Relaxed surfaces of AgLu7Ge4O20 (P-1)

Miller indices refer to the conventional cell with roughly a = 8.0 Å, b = 13.7 Å, c = 10.1 Å, alpha = 89.3°, beta = 118.9°, gamma = 115.1°. A slab's termination, or an adsorbate's site, needn't be the most stable one. Unless it was free, the lattice is the bulk crystal's, which may come from another functional.

A (010) slab (2 Ag, 8 Ge, 14 Lu and 40 O atoms), relaxed in r2SCAN with the first 24 atoms held:
64
Lattice="8.0401 0 0 3.1565 8.8553 0 0 0 26.3605" pbc="T T F"
O 3.595 7.788 10.879
Lu 9.821 8.827 11.399
Ge 3.552 1.343 11.472
O 9.56 4.506 11.504
Lu 5.439 7.042 11.735
Lu 5.554 3.686 11.753
O 7.486 2.395 12.116
O 6.866 8.621 12.123
O 6.9 5.432 12.161
O 3.726 2.673 12.603
Ge 8.565 5.448 12.579
O 9.336 6.994 12.707
O 7.097 0.216 13.608
O 4.71 4.795 13.618
Ge 7.838 1.772 13.729
O 5.139 7.622 13.922
O 1.512 1.851 14.077
O 8.874 4.846 14.229
Lu 2.836 3.709 14.32
Ag 2.936 0.466 14.714
Ge 4.861 6.107 14.777
O 6.917 2.678 14.907
Lu 9.597 7.35 14.872
O 3.207 5.986 15.347
O 1.903 1.371 7.544
O 7.327 6.057 7.818
O 4.761 0.15 8.025
O 4.354 3.244 8.029
Ge 2.741 2.638 8.295
O 3.813 6.615 8.297
Lu 5.515 5.301 8.634
Lu 5.845 1.785 8.683
O 1.829 4.018 8.837
Ge 7.694 7.458 8.753
Lu 4.371 8.592 8.897
O 7.649 1.07 9.513
O 6.621 3.677 9.664
O 6.118 7.45 9.671
Lu 2.61 5.866 9.9
O 9.005 7.304 9.937
O 2.409 1.66 10.146
Lu 8.523 2.994 10.259
O 4.559 5.197 10.647
O 5.158 1.587 10.709
O 7.69 8.386 15.457
O 3.676 2.128 15.639
Lu 7.789 4.33 16.043
O 5.911 5.721 16.162
O 10.306 8.826 16.427
Lu 5.664 1.534 16.518
O 1.66 3.696 16.694
O 8.686 6.289 16.769
O 5.153 8.541 16.906
O 6.335 3.419 17.474
Lu 7.031 7.617 17.488
Ag 2.29 5.43 17.585
Lu 2.525 1.893 17.673
Ge 3.52 8.553 17.656
Ge 5.421 4.847 17.928
O 4.328 0.793 18.033
O 3.811 4.218 18.152
O 0.668 1.198 18.491
O 3.107 7.045 18.466
O 6.22 6.072 18.782

A (10-2) slab (6 Ag, 24 Ge, 42 Lu and 120 O atoms), relaxed in r2SCAN:
192
Lattice="13.7331 0 0 6.7651 12.5703 0 0 0 29.944" pbc="T T F"
O 12.568 7.415 7.19
O 6.06 7.383 7.524
O 10.713 1.143 7.624
O 11.47 4.042 7.599
O 4.219 1.027 7.705
O 12.244 10.309 7.723
O 4.996 3.912 7.776
O 18.941 10.24 7.756
Lu 11.371 6.043 8.15
Ge 12.721 8.755 8.273
Lu 18.89 12.259 8.256
Lu 4.857 5.902 8.376
Ge 11.006 2.628 8.468
Ge 5.904 8.82 8.458
Lu 12.339 12.196 8.486
O 0.427 0.077 8.562
Ge 4.321 2.532 8.556
O 16.568 6.304 8.689
O 9.374 6.616 8.733
O 7.655 0.108 8.929
O 14.151 8.706 9.238
O 7.406 9.3 9.314
Lu 14.532 2.024 9.392
O 2.826 2.965 9.414
Ag 9.419 8.552 9.366
O 9.644 3.106 9.528
O 11.461 8.186 9.542
Lu 16.173 8.244 9.548
O 12.301 2.02 9.577
Lu 7.702 2.157 9.704
O 4.738 8.251 9.731
O 5.502 2.011 9.833
O 14.231 4.19 9.936
O 9.598 10.526 10.024
O 7.33 4.267 10.233
O 16.311 10.454 10.153
O 11.561 5.368 10.29
Lu 7.521 11.345 10.269
Lu 16.221 5.022 10.385
O 18.993 11.646 10.39
Lu 9.32 5.204 10.477
O 4.724 5.33 10.543
O 12.134 11.808 10.582
Ag 14.715 11.779 10.698
O 0.694 0.944 11.145
Ge 13.003 4.662 11.077
O 16.309 7.16 11.318
Ge 10.763 10.943 11.283
Ge 17.588 10.968 11.27
Ge 6.118 4.666 11.427
O 9.617 7.142 11.404
O 7.531 1.119 11.521
Lu 12.071 1.291 11.714
Lu 11.795 7.511 11.695
Lu 5.043 1.268 11.894
O 13.516 6.114 11.885
Lu 4.907 7.546 11.86
O 17.12 12.474 12.03
O 12.676 3.377 12.184
O 6.593 6.102 12.248
O 11.192 9.576 12.246
O 10.184 12.28 12.234
O 18.007 9.686 12.352
O 5.673 3.35 12.467
O 7.652 11.164 12.486
O 9.031 4.803 12.632
O 15.941 4.77 12.593
O 6.807 8.462 12.705
O 14.837 11.226 12.664
O 3.243 2.141 12.844
O 13.744 8.413 12.806
O 10.399 2.219 13
Lu 1.538 0.669 13.114
Lu 8.44 6.973 13.145
Lu 15.243 6.79 13.171
Lu 8.717 0.737 13.351
O 13.022 0.939 13.571
Ge 7.282 9.877 13.576
Ge 14.242 9.859 13.612
Ge 2.61 3.512 13.729
Ge 9.687 3.652 13.741
O 10.757 7.231 13.683
O 6.086 1.031 13.788
O 3.928 7.301 13.756
O 14.972 2.632 14.446
Lu 12.817 3.148 14.384
Lu 10.918 9.456 14.407
Ag 5.91 2.924 14.494
O 8.692 9.225 14.464
Lu 17.764 9.408 14.545
O 8.473 2.733 14.624
O 12.928 10.404 14.611
O 15.554 9.369 14.675
O 10.925 4.349 14.776
O 13.521 5.177 14.762
O 6.118 10.231 14.833
O 17.511 11.592 15.111
O 3.344 4.076 15.182
O 5.94 4.904 15.168
O 8.391 6.52 15.32
O 10.702 11.419 15.333
O 8.075 12.454 15.269
Lu 19.598 12.415 15.399
O 8.172 0.028 15.48
Ag 10.954 6.328 15.45
O 15.625 6.621 15.498
Lu 12.712 12.367 15.537
Lu 4.048 6.105 15.56
O 12.937 1.952 16.188
Ge 7.178 5.601 16.203
Ge 14.254 5.741 16.215
O 10.779 8.222 16.156
O 6.107 2.022 16.261
Ge 9.388 11.964 16.332
O 17.575 8.314 16.373
Ge 16.347 11.946 16.368
Lu 8.147 8.515 16.593
Lu 8.425 2.28 16.799
Lu 1.622 2.463 16.773
Lu 15.326 8.584 16.83
O 6.465 7.034 16.944
O 3.12 0.84 17.138
O 13.621 7.112 17.1
O 10.057 0.791 17.239
O 7.833 4.449 17.312
O 8.793 10.597 17.28
O 14.656 4.483 17.351
O 11.191 5.903 17.477
O 15.977 10.659 17.458
O 19.356 12.137 17.592
O 10.271 3.15 17.696
O 13.446 9.544 17.71
O 12.437 12.248 17.698
O 4.189 5.876 17.76
O 6.509 9.349 17.914
Lu 11.958 1.706 18.084
O 3.349 3.139 18.059
Lu 11.822 7.985 18.05
Lu 5.069 1.742 18.249
Lu 4.794 7.962 18.23
O 9.333 8.134 18.423
O 7.247 2.111 18.54
Ge 10.747 4.586 18.517
O 14.288 2.092 18.626
Ge 6.041 10.855 18.674
Ge 12.866 10.881 18.661
O 16.17 8.309 18.799
Ge 3.861 4.591 18.867
Ag 8.915 10.044 19.246
O 12.141 3.922 19.401
O 11.496 10.016 19.362
Lu 7.544 4.049 19.467
Lu 14.376 4.231 19.559
O 18.369 10.177 19.554
O 5.304 3.885 19.654
O 9.534 4.986 19.711
Lu 16.108 10.478 19.675
O 7.318 11.369 19.791
O 14.032 11.297 19.92
O 16.366 5.063 20.008
O 11.363 7.242 20.111
O 12.126 1.002 20.213
Lu 9.162 7.096 20.24
Lu 0.691 1.008 20.396
O 5.403 1.067 20.402
O 7.22 6.147 20.416
O 4.563 7.233 20.367
O 14.039 6.288 20.53
Ag 7.445 0.701 20.578
Lu 16.066 7.229 20.552
O 16.224 12.523 20.63
O 2.713 0.547 20.706
O 9.21 9.145 21.015
O 7.49 2.637 21.211
O 14.029 2.949 21.255
Ge 12.543 6.721 21.388
O 16.437 9.176 21.382
Ge 10.96 0.433 21.486
Ge 5.859 6.625 21.476
Lu 11.29 9.627 21.458
Lu 12.007 3.351 21.568
Ge 4.144 0.497 21.671
Lu 18.472 9.564 21.688
Lu 5.493 3.209 21.794
O 11.869 5.341 22.168
O 12.646 8.226 22.239
O 11.385 11.515 22.221
O 18.421 11.583 22.189
O 5.394 5.211 22.345
O 6.152 8.11 22.32
O 10.805 1.87 22.42
O 4.296 1.838 22.754

A (-111) slab (4 Ag, 16 Ge, 28 Lu and 80 O atoms), relaxed in r2SCAN:
128
Lattice="9.4011 0 0 -2.1194 12.3913 0 0 0 30.486" pbc="T T F"
O 6.325 5.151 7.874
O 6.362 9.991 8.259
O 2.797 10.966 8.26
Lu 4.763 11.708 8.538
O 8.772 0.347 8.576
Lu 4.524 4.407 8.749
O 0.195 10.023 9.317
O 4.128 2.474 9.412
O 8.612 4.066 9.42
Ge 7.225 5.141 9.354
O 2.307 0.175 9.459
O 1.264 2.678 9.612
Ge 1.921 10.401 9.624
Ge 5.876 9.102 9.671
Lu -1.499 11.319 9.671
O 3.018 5.272 9.865
Ge 2.673 1.71 10.04
Lu 8.483 1.881 9.963
Ag 1.119 4.629 10.026
O 6.506 0.908 10.072
O 7.799 6.611 10.074
O 5.159 7.593 10.146
O 2.153 8.677 10.117
O 4.816 10.4 10.229
O 5.902 4.385 10.335
Lu -0.058 8.165 10.35
O 7.297 9.184 10.744
O 1.025 6.341 11.015
Lu 3.219 7.11 11.037
O 2.326 11.296 11.108
O 8.889 0.217 11.277
Lu 5.422 2.366 11.318
O 3.056 1.748 11.793
O 7.512 2.796 11.847
Lu 4.561 11.682 11.866
Lu 6.748 7.179 11.972
O -0.57 11.351 12.245
O 4.832 6.29 12.406
O -0.424 7.895 12.436
O 5.55 0.787 12.849
Lu 1.368 12.08 12.832
Ge -1.938 12.212 12.857
O 0.424 3.91 13.071
O 2.4 7.598 13.06
Ge 8.081 3.767 13.154
Lu 0.768 6.113 13.225
O 3.991 9.98 13.171
O 7.635 5.501 13.302
O 4.862 3.478 13.362
O 6.076 11.364 13.483
O 2.628 4.916 13.606
Ge 4.346 5.158 13.625
Lu 2.273 2.729 13.757
Ge 2.615 9.127 13.834
O 0.651 1.162 13.87
O 6.768 8.234 13.936
Ag -0.826 9.188 13.875
O 1.13 10.074 13.898
O 3.578 0.994 14.622
Lu 5.682 1.87 14.698
O 7.623 3.03 14.674
Lu 5.518 9.789 14.916
O -0.042 6.998 15.037
O 4.981 5.709 15.164
O -1.702 10.356 15.322
O 3.321 9.067 15.449
Lu 7.162 6.276 15.57
O 7.177 0.644 15.812
Lu -0.283 1.804 15.788
O 1.821 2.68 15.864
O 5.913 7.831 16.55
O 4.748 2.512 16.616
O 2.15 5.991 16.588
Ag 4.105 6.877 16.611
Lu 3.126 0.945 16.729
Ge 0.664 6.938 16.652
Ge -1.066 10.907 16.861
O 0.651 11.149 16.88
O 6.605 4.701 17.003
O 0.537 0.195 17.124
O 5.046 10.564 17.184
O -0.712 6.085 17.315
Lu 2.512 9.952 17.261
Ge 4.6 12.298 17.332
O 0.88 8.467 17.426
O 2.856 12.156 17.415
O -0.151 2.887 17.637
Ge 5.218 3.853 17.629
Lu 1.912 3.985 17.654
O 3.703 8.171 18.05
O -1.552 9.775 18.08
O 3.85 4.714 18.241
Lu 5.932 8.886 18.514
O 7.288 0.878 18.639
Lu 8.12 4.384 18.62
O 2.343 1.926 18.693
Lu -0.023 1.308 19.168
O 5.911 3.457 19.209
O 0.953 4.77 19.378
Lu 0.06 8.955 19.449
O 2.255 9.724 19.471
O 5.384 6.881 19.742
Lu 3.337 7.9 20.136
O 6.778 11.68 20.151
O 7.865 5.665 20.257
O 7.522 8.472 20.34
Ge 2.726 1.964 20.446
O 8.294 2.765 20.414
O 1.127 7.388 20.369
O 4.881 9.454 20.412
Lu 6.317 1.793 20.523
Ag 2.161 11.436 20.459
O 0.262 10.793 20.621
Lu 4.779 4.746 20.815
Ge 6.805 6.963 20.815
O 4.135 0.996 20.874
Ge 1.358 5.664 20.862
O 3.092 3.498 21.027
O 1.271 1.2 21.074
Ge 5.455 10.924 21.132
O 4.069 11.999 21.066
O 3.085 6.042 21.169
Lu -1.244 11.658 21.737
O 6.028 3.326 21.91
Lu 7.918 4.357 21.948
O 0.483 5.099 22.226
O 6.318 6.074 22.227
O 6.356 10.915 22.612

A (02-1) slab (4 Ag, 16 Ge, 28 Lu and 80 O atoms), relaxed in r2SCAN with the first 48 atoms held:
128
Lattice="8.0401 0 0 -0.3923 18.9935 0 0 0 26.302" pbc="T T F"
O 5.091 1.356 11.133
O 4.957 10.825 11.123
Lu -0.072 17.64 11.22
Lu 4.14 12.897 11.322
Lu 4.321 3.467 11.355
O 2.444 2.22 11.521
Lu 0.278 8.278 11.451
O 2.326 11.764 11.578
Ge 3.289 6.391 11.927
O 7.095 13.196 12.014
Ge 2.966 15.766 11.988
Lu 3.497 0.251 12.148
O 1.624 6.667 12.24
O 4.285 7.8 12.163
Lu 3.292 9.802 12.174
O 1.252 16.048 12.207
O 7.903 3.857 12.263
O 3.887 17.214 12.326
Ag 0.816 2.041 12.726
Lu 0.482 11.728 12.713
O 4.06 5.112 12.806
O 3.707 14.484 12.879
O 1.358 9.595 13.032
O 1.53 0.166 13.077
O 7.155 17.253 13.225
O 7.327 7.824 13.27
O 4.977 2.935 13.423
O 4.624 12.307 13.496
Lu 0.163 5.691 13.589
Ag -0.172 15.378 13.576
O 4.798 0.205 13.976
O 0.781 13.562 14.039
O 7.433 1.371 14.095
Lu 5.393 7.617 14.128
O 4.4 9.619 14.139
O 7.061 10.752 14.062
Lu 5.188 17.168 14.154
Ge 5.719 1.653 14.314
O 1.59 4.223 14.288
Ge 5.396 11.028 14.375
O 6.359 5.655 14.724
O 6.241 15.199 14.78
Lu 0.367 9.141 14.851
Lu 4.364 13.952 14.947
Lu 4.545 4.522 14.979
Lu 0.324 18.773 15.082
O 3.728 6.594 15.179
O 3.593 16.063 15.169
O 4.21 14.743 7.718
O 4.641 5.189 7.878
O 2.031 9.99 7.94
O 1.984 0.455 7.954
Lu 4.896 12.747 8.06
Ag 5.187 3.3 8.18
O 5.99 1.499 8.395
O 1.554 7.038 8.47
O 6.177 11.104 8.535
Lu 2.569 5.205 8.613
O 4.156 7.961 8.59
Lu 2.254 14.699 8.644
O 1.208 16.529 8.595
O 3.819 17.555 8.561
Ge 2.501 8.495 8.69
Ge 2.166 17.995 8.698
O 3.176 12.602 9.133
O 3.369 3.152 9.195
Lu 5.144 16.125 9.252
O 0.827 3.974 9.436
O 0.561 13.424 9.446
Lu 1.624 1.801 9.513
Lu 5.51 6.665 9.489
Lu 1.512 11.285 9.543
O 5.662 13.688 9.76
Ge 6.268 0.749 9.957
Ge 6.254 10.275 10.049
O 6.018 4.143 10.132
O 6.519 8.541 10.073
O 6.071 17.999 10.062
O 3.651 5.71 10.348
O 2.166 9.077 10.4
O 3.392 15.199 10.374
O 1.875 18.529 10.444
O 7.907 1.073 10.547
Ge 7.274 13.987 10.483
O 7.07 15.725 10.488
Ge 7.67 4.492 10.616
O 7.417 6.218 10.793
O -0.205 10.642 10.85
O 0.85 6.777 15.452
O 1.268 11.201 15.509
Ge 1.014 12.927 15.686
O 1.614 1.694 15.814
Ge 1.411 3.432 15.819
O 0.778 16.346 15.755
O 5.292 2.22 15.927
O 6.519 8.342 15.902
O 6.417 17.884 15.858
O 5.033 11.709 15.954
O 2.166 8.878 16.229
O 2.666 13.276 16.17
O 2.221 18.414 16.24
Ge 2.431 7.144 16.253
Ge 2.417 16.67 16.345
O 3.023 3.731 16.542
Lu 7.173 6.134 16.759
Lu 3.175 10.754 16.813
Lu 7.061 15.618 16.789
O 0.084 3.995 16.856
O -0.182 13.445 16.866
Lu 3.541 1.294 17.05
O 5.315 14.267 17.107
O 5.509 4.817 17.169
Ge 6.184 8.924 17.612
Ge 6.126 18.418 17.604
O 7.477 0.89 17.707
Lu 6.431 2.72 17.658
O 4.529 9.458 17.712
Lu 6.116 12.214 17.689
O 4.473 18.858 17.741
O 2.508 6.315 17.767
O 7.131 10.381 17.832
O 2.694 15.92 17.907
Ag 3.498 14.119 18.122
Lu 3.789 4.672 18.242
O 6.701 16.964 18.348
O 6.654 7.429 18.362
O 4.044 12.23 18.424
O 4.475 2.676 18.584
